Relaxed point defects in Pd7Ca (P63/mmc)

Each is one defect in a periodic cell, named by the atoms that it adds and removes. Nearby atoms may have rearranged, and its site needn't be the most stable one. Unless it was free, the lattice is the bulk crystal's, which may come from another functional.

One interstitial C atom (CCa2Pd14), relaxed in r2SCAN with the lattice free:
17
Lattice="2.8439 4.9257 0 2.8439 -4.9257 0 0 0 -9.3175" pbc="T T T"
Ca 2.844 -1.654 -7.013
Pd 1.416 0.805 -7.05
Pd 4.272 0.805 -7.05
Pd 2.844 3.278 -7.05
Pd 2.844 -0.006 -4.748
Pd 1.428 2.447 -4.748
Pd 4.26 2.447 -4.748
Pd 2.844 4.913 -4.74
Ca 2.844 1.63 -2.451
Pd 2.844 -3.316 -2.417
Pd 1.405 -0.823 -2.417
Pd 4.283 -0.823 -2.417
C 2.844 -1.654 -1.222
Pd 2.844 0.012 -0.035
Pd 1.443 2.438 -0.035
Pd 4.245 2.438 -0.035
Pd 2.844 4.913 -0.005
